Relaxed crystal structures

Hf8CN4 (R-3m), relaxed in r2SCAN:
{"group": "R-3m", "cell": {"a": 6.413, "c": 15.784}, "sites": [["Hf", "6c", 0, 0, 0.2458], ["Hf", "18h", 0.1652, 0.8348, 0.0851], ["C", "3a", 0, 0, 0], ["N", "3b", 0, 0, 0.5], ["N", "9d", 0.5, 0, 0.5]]}
